Relaxed crystal structures

LiScAs2O7 (C2), relaxed in r2SCAN:
{"group": "C2", "cell": {"a": 6.795, "b": 8.556, "c": 4.857, "beta": 103.97}, "sites": [["Li", "2a", 0, 0, 0], ["Sc", "2a", 0, 0.3796, 0], ["As", "4c", 0.2159, 0.714, 0.409], ["O", "2b", 0, 0.7865, 0.5], ["O", "4c", 0.1118, 0.1956, 0.2816], ["O", "4c", 0.1748, 0.5413, 0.2511], ["O", "4c", 0.2474, 0.8566, 0.1868]]}

ScGaB2O6 (C2/c), relaxed in r2SCAN:
{"group": "C2/c", "cell": {"a": 8.902, "b": 8.109, "c": 4.856, "beta": 106.36}, "sites": [["Sc", "4e", 0, 0.3291, 0.25], ["Ga", "4e", 0, 0.9006, 0.25], ["B", "8f", 0.2903, 0.0914, 0.234], ["O", "8f", 0.12, 0.0945, 0.15], ["O", "8f", 0.3643, 0.2424, 0.3468], ["O", "8f", 0.3523, 0.0308, 0.9924]]}

ScGeBO5 (C2/c), relaxed in r2SCAN:
{"group": "C2/c", "cell": {"a": 6.106, "b": 7.988, "c": 6.506, "beta": 113.32}, "sites": [["Sc", "4e", 0, 0.1572, 0.25], ["Ge", "4b", 0.5, 0, 0.5], ["B", "4e", 0, 0.1796, 0.75], ["O", "4e", 0.5, 0.0889, 0.75], ["O", "8f", 0.1719, 0.062, 0.9147], ["O", "8f", 0.3897, 0.2167, 0.3726]]}

ScSiBO5 (C2/c), relaxed in r2SCAN:
{"group": "C2/c", "cell": {"a": 5.981, "b": 7.804, "c": 6.303, "beta": 113.52}, "sites": [["Sc", "4e", 0, 0.1634, 0.25], ["Si", "4b", 0.5, 0, 0.5], ["B", "4e", 0, 0.1792, 0.75], ["O", "4e", 0.5, 0.0747, 0.75], ["O", "8f", 0.1826, 0.0608, 0.9134], ["O", "8f", 0.3988, 0.2134, 0.3845]]}
